Relaxed structures from a DFT study of the gas-phase protolysis Co(acac)2 + N2H4 → Co(NH2NH)(acac) + Hacac; Hacac: acetylacetone (enol), acac: acetylacetonate

They can include metastable forms and fragments. Learned potentials proposed many of the starting structures.

A free molecule (5 C, 1 Co, 10 H, 2 N and 2 O atoms, quartet), relaxed in ωB97X-D3(BJ):
20
pbc="F F F"
Co 1.482 0.726 -0.042
C -2.134 0.344 2.145
H -1.73 -0.139 3.049
H -3.112 -0.092 1.904
H -2.253 1.414 2.374
C -1.135 0.192 1.022
O 0.015 0.688 1.248
C -1.522 -0.47 -0.16
H -2.543 -0.846 -0.212
C -0.689 -0.697 -1.273
C -1.24 -1.438 -2.469
H -0.624 -2.331 -2.651
H -1.15 -0.795 -3.359
H -2.289 -1.736 -2.337
O 0.526 -0.332 -1.375
N 3.052 1.666 -0.117
H 3.638 2.487 -0.074
N 3.559 0.541 0.616
H 3.831 0.753 1.57
H 4.32 0.065 0.141

A free molecule (5 C, 1 Co, 10 H, 2 N and 2 O atoms, doublet), relaxed in ωB97X-D3(BJ):
20
pbc="F F F"
Co -0.182 0.49 -1.573
C 0.928 1.715 2.287
H 0.291 2.612 2.341
H 1.946 2.054 2.038
H 0.938 1.214 3.264
C 0.423 0.82 1.18
O 0.4 1.356 0.021
C 0.025 -0.491 1.473
H 0.087 -0.827 2.508
C -0.436 -1.408 0.504
C -0.824 -2.806 0.929
H -0.707 -2.966 2.009
H -1.871 -2.989 0.642
H -0.204 -3.532 0.382
O -0.555 -1.168 -0.734
N -0.586 0.342 -3.358
H 0.01 -0.197 -3.979
N 0.007 1.614 -3.111
H -0.618 2.385 -3.318
H 0.927 1.782 -3.506

The reactants' complex (10 C, 1 Co, 18 H, 2 N and 4 O atoms, quartet), relaxed in ωB97X-D3(BJ):
35
pbc="F F F"
Co 0.516 -0.09 0.219
C -2.541 -2.59 1.86
H -2.09 -2.803 2.842
H -3.1 -3.469 1.515
H -3.234 -1.745 1.999
C -1.45 -2.175 0.898
O -0.763 -1.164 1.271
C -1.267 -2.9 -0.285
H -1.941 -3.735 -0.478
C -0.234 -2.652 -1.226
C -0.126 -3.553 -2.44
H -0.29 -2.943 -3.342
H 0.897 -3.956 -2.501
H -0.847 -4.381 -2.425
O 0.624 -1.737 -1.135
C -1.035 2.818 -2.507
H -0.324 2.687 -3.337
H -1.941 2.248 -2.762
H -1.286 3.882 -2.405
C -0.429 2.234 -1.249
O -0.125 1.006 -1.318
C -0.244 3.076 -0.129
H -0.557 4.116 -0.23
C 0.346 2.696 1.088
C 0.534 3.734 2.171
H 0.031 3.389 3.088
H 0.144 4.72 1.888
H 1.608 3.822 2.401
O 0.762 1.527 1.376
N 3.433 0.306 0.985
H 2.867 0.936 1.544
H 4.146 -0.115 1.569
N 2.551 -0.688 0.466
H 2.503 -1.522 1.047
H 2.862 -0.977 -0.456
